Relaxed crystal structures

C6H2O2Cl2 (P21/c), relaxed in r2SCAN+D4:
{"group": "P2_1/c", "cell": {"a": 6.082, "b": 5.278, "c": 9.762, "beta": 92.43}, "sites": [["C", "4e", 0.0828, 0.1164, 0.3789], ["C", "4e", 0.1083, 0.7214, 0.0551], ["C", "4e", 0.187, 0.6138, 0.9428], ["H", "4e", 0.1828, 0.6127, 0.6027], ["O", "4e", 0.1546, 0.2134, 0.2765], ["Cl", "4e", 0.4122, 0.7286, 0.8652]]}

(C4H8O2)(Cl2) (C2/m), relaxed in r2SCAN:
{"group": "C2/m", "cell": {"a": 9.301, "b": 8.859, "c": 4.17, "beta": 95.01}, "sites": [["O", "4i", 0.1248, 0, 0.2157], ["Cl", "4i", 0.3926, 0, 0.4096], ["C", "8j", 0.0811, 0.1323, 0.0366], ["H", "8j", 0.1154, 0.2293, 0.185], ["H", "8j", 0.1345, 0.1348, 0.8125]]}

C2H5OCl (P21), relaxed in r2SCAN+D4:
{"group": "P2_1", "cell": {"a": 6.969, "b": 6.725, "c": 4.701, "beta": 114.39}, "sites": [["O", "2a", 0.1996, 0, 0.7137], ["Cl", "2a", 0.0282, 0.1922, 0.5458], ["C", "2a", 0.2396, -0.0164, 0.0398], ["C", "2a", 0.4021, 0.8224, 0.1756], ["H", "2a", 0.2966, 0.127, 0.1523], ["H", "2a", 0.0924, -0.0521, 0.0581], ["H", "2a", 0.4328, 0.8051, 0.4213], ["H", "2a", 0.3454, 0.6806, 0.0589], ["H", "2a", 0.5496, 0.861, 1.1611]]}

(C6H4O2)(Cl2) (P-1), relaxed in r2SCAN+D4:
{"group": "P-1", "cell": {"a": 3.85, "b": 5.595, "c": 9.206, "alpha": 90.12, "beta": 92.14, "gamma": 91.14}, "sites": [["O", "2i", 0.262, 0.1113, 0.1219], ["C", "2i", 0.1381, 0.2912, 0.066], ["C", "2i", 0.1568, 0.3295, 0.9081], ["C", "2i", -0.0275, 0.4733, 0.1538], ["H", "2i", 0.282, 0.1921, 0.8473], ["H", "2i", -0.0395, 0.4383, 0.2693], ["Cl", "2i", 0.4149, 0.0365, 0.3964]]}

(C2H4O2)2(Cl2) (P-1), relaxed in r2SCAN+D4:
{"group": "P-1", "cell": {"a": 4.063, "b": 6.818, "c": 10.049, "alpha": 109.39, "beta": 108.12, "gamma": 51.9}, "sites": [["C", "2i", -0.0329, 0.2842, 0.1354], ["C", "2i", -0.0708, 0.5086, 0.2397], ["O", "2i", -0.051, 0.1297, 0.1655], ["O", "2i", 0.0214, 0.2613, 0.0077], ["H", "2i", 0.0393, 0.1063, 0.9443], ["H", "2i", -0.1235, 0.5176, 0.3416], ["H", "2i", 0.2186, 0.4952, 0.2532], ["H", "2i", 0.6727, 0.6813, 0.1984], ["Cl", "2i", -0.0236, 0.0519, 0.4123]]}

(C4H8O2)(Cl2) (P-1), relaxed in r2SCAN+D4:
{"group": "P-1", "cell": {"a": 3.98, "b": 6.282, "c": 10.031, "alpha": 103.7, "beta": 109.16, "gamma": 53.44}, "sites": [["C", "2i", -0.0554, 0.2948, 0.1268], ["C", "2i", -0.1111, 0.5268, 0.2228], ["O", "2i", -0.1039, 0.1327, 0.1474], ["H", "2i", 0.0308, 0.2721, 0.0275], ["H", "2i", -0.1518, 0.5217, 0.3238], ["H", "2i", 0.1632, 0.5374, 0.2389], ["H", "2i", 0.6064, 0.708, 0.1711], ["Cl", "2i", -0.0396, 0.0531, 0.4047]]}

(C6H8O2)(Cl2) (P-1), relaxed in r2SCAN+D4:
{"group": "P-1", "cell": {"a": 4.684, "b": 5.971, "c": 7.35, "alpha": 94.62, "beta": 86.22, "gamma": 100.16}, "sites": [["O", "2i", 0.3887, 0.2547, 0.0875], ["C", "2i", 0.1866, 0.3489, 0.0582], ["C", "2i", -0.074, 0.4844, 0.8038], ["C", "2i", 0.9762, 0.7145, 0.1126], ["H", "2i", 0.1129, 0.584, 0.7324], ["H", "2i", 0.237, 0.5762, 0.2962], ["H", "2i", 0.8301, 0.1652, 0.9296], ["H", "2i", 0.8485, 0.8072, 0.2113], ["Cl", "2i", 0.4641, 0.09, 0.393]]}

C2H3O2Cl (P21), relaxed in r2SCAN+D4:
{"group": "P2_1", "cell": {"a": 5.854, "b": 9.172, "c": 3.903, "beta": 86.47}, "sites": [["O", "2a", 0.0223, 0.9912, 1.0099], ["O", "2a", 0.2851, 0.1087, 0.6693], ["C", "2a", 0.1906, -0.0117, 0.8108], ["C", "2a", 0.3257, 0.8568, 0.6971], ["Cl", "2a", 0.1478, 0.2702, 0.8033], ["H", "2a", 0.2337, 0.7585, 0.7768], ["H", "2a", 0.4917, 0.8602, -0.1902], ["H", "2a", 0.3591, 0.8576, 0.4202]]}

(C6H4O2)(Cl2) (P-1), relaxed in r2SCAN+D4:
{"group": "P-1", "cell": {"a": 3.848, "b": 5.996, "c": 8.439, "alpha": 88.81, "beta": 87.19, "gamma": 98.09}, "sites": [["O", "2i", 0.2747, 0.1472, 0.1046], ["C", "2i", 0.1424, 0.3094, 0.0576], ["C", "2i", 0.0486, 0.4821, 0.1667], ["C", "2i", 0.083, 0.3375, 0.8875], ["H", "2i", 0.0936, 0.4551, 0.2908], ["H", "2i", 0.1534, 0.2062, 0.8113], ["Cl", "2i", 0.4319, 0.0504, 0.3905]]}

(C2H4O2)2(Cl2) (P-1), relaxed in r2SCAN+D4:
{"group": "P-1", "cell": {"a": 3.908, "b": 4.405, "c": 13.217, "alpha": 90.62, "beta": 86.65, "gamma": 110.37}, "sites": [["C", "2i", 0.5013, 0.5131, 0.2635], ["C", "2i", 0.7878, 0.7587, 0.4086], ["O", "2i", 0.4578, 0.7614, 0.2411], ["O", "2i", 0.6538, 0.4727, 0.3482], ["H", "2i", 0.421, 0.2901, 0.2196], ["H", "2i", 0.8678, 0.6809, 0.4783], ["H", "2i", 1.0212, 0.9365, 0.3683], ["H", "2i", 0.5761, 0.8632, 0.4245], ["Cl", "2i", 0.1239, 0.5923, 0.0639]]}

(C4H8O2)(Cl2) (P-1), relaxed in r2SCAN+D4:
{"group": "P-1", "cell": {"a": 3.917, "b": 4.947, "c": 9.397, "alpha": 94.96, "beta": 96.22, "gamma": 94.13}, "sites": [["C", "2i", 0.6478, 0.9157, 0.2704], ["C", "2i", 0.566, 0.7247, 0.3773], ["O", "2i", 0.882, 1.0957, 0.293], ["H", "2i", 0.4856, 0.8894, 0.1657], ["H", "2i", 0.735, 0.7695, 0.4777], ["H", "2i", 1.2969, 0.7351, 0.3962], ["H", "2i", 0.5871, 0.5174, 0.3307], ["Cl", "2i", -0.034, 1.382, 0.0835]]}

(C4H6O2)(Cl2) (P-1), relaxed in r2SCAN+D4:
{"group": "P-1", "cell": {"a": 4.96, "b": 4.558, "c": 9, "alpha": 118.24, "beta": 63.86, "gamma": 95.2}, "sites": [["C", "2i", 0.372, 0.8413, 0.3052], ["C", "2i", 0.4971, 0.8294, 0.425], ["O", "2i", 0.2504, 0.0973, 0.3355], ["H", "2i", 0.3901, 0.5966, 0.1843], ["H", "2i", 0.722, 0.6764, 0.331], ["H", "2i", 0.3577, 0.6775, 0.4867], ["Cl", "2i", 0.0758, 0.0236, 0.095]]}

(C2H4O2)2(Cl2) (P-1), relaxed in r2SCAN+D4:
{"group": "P-1", "cell": {"a": 4.199, "b": 5.462, "c": 9.239, "alpha": 80.93, "beta": 95.89, "gamma": 92.18}, "sites": [["C", "2i", 0.6008, 0.5253, 0.2296], ["C", "2i", 0.7629, 0.781, 0.4068], ["O", "2i", 0.5275, 0.7124, 0.2939], ["O", "2i", 0.8427, 0.4059, 0.2618], ["H", "2i", 0.4115, 0.4922, 0.1438], ["H", "2i", 0.7582, 0.6467, 0.507], ["H", "2i", 0.9999, 0.7899, 0.3684], ["H", "2i", 0.6949, 0.963, 0.4241], ["Cl", "2i", 0.0472, 0.8838, -0.0708]]}

(C2H4O2)2(Cl2) (P-1), relaxed in r2SCAN+D4:
{"group": "P-1", "cell": {"a": 5.051, "b": 7.614, "c": 8.351, "alpha": 96.73, "beta": 43.34, "gamma": 79.86}, "sites": [["C", "2i", 0.0227, 0.2503, 0.0245], ["C", "2i", -0.0087, 0.4522, 0.0774], ["O", "2i", -0.0348, 0.181, 0.915], ["O", "2i", 0.1025, 0.1555, 0.1138], ["H", "2i", 0.0873, 0.0267, 0.093], ["H", "2i", 0.2342, 0.4523, 0.0533], ["H", "2i", 0.6932, 0.5291, 0.2772], ["H", "2i", 0.0377, 0.2206, 0.6868], ["Cl", "2i", 0.0769, 0.2347, 0.5158]]}

(C2H4O2)2(Cl2) (P-1), relaxed in r2SCAN+D4:
{"group": "P-1", "cell": {"a": 5.656, "b": 6.954, "c": 8.197, "alpha": 80.27, "beta": 62.6, "gamma": 124.33}, "sites": [["C", "2i", 0.3783, 1.0074, 0.0853], ["C", "2i", -0.0289, -0.1952, 0.1835], ["O", "2i", -0.1531, 0.6163, 0.1451], ["O", "2i", -0.2598, 0.8143, 0.3056], ["H", "2i", 0.4907, 0.7765, -0.0104], ["H", "2i", -0.13, 0.9845, 0.3193], ["H", "2i", 0.4424, 0.5112, -0.2203], ["H", "2i", 0.3543, 0.9549, 0.2299], ["Cl", "2i", 0.0636, 0.2843, 0.3382]]}
